Relaxed structures from a DFT study of gaseous MoCl2I; name: dichloroiodomolybdenum

They can include metastable forms and fragments. An ion may have rearranged or come apart. Learned potentials proposed many of the starting structures.

The neutral form of MoCl2I (2 Cl, 1 I and 1 Mo atoms, quartet), relaxed in ωB97X-D3(BJ):
4
pbc="F F F"
Mo -0.085 0.035 -0.015
Cl -0.493 1.084 -1.945
Cl -1.662 -0.187 1.553
I 2.241 -0.933 0.408

The cation of MoCl2I (2 Cl, 1 I and 1 Mo atoms, charge +1, triplet), relaxed in ωB97X-D3(BJ):
4
pbc="F F F"
Mo -0.175 0.057 -0.042
Cl -0.311 1.079 -1.935
Cl -1.582 -0.247 1.561
I 2.068 -0.888 0.416

The anion of MoCl2I (2 Cl, 1 I and 1 Mo atoms, charge -1, quintet), relaxed in ωB97X-D3(BJ):
4
pbc="F F F"
Mo -0.306 0.097 -0.063
Cl -0.247 1.053 -2.255
Cl -1.629 -0.474 1.848
I 2.182 -0.676 0.47
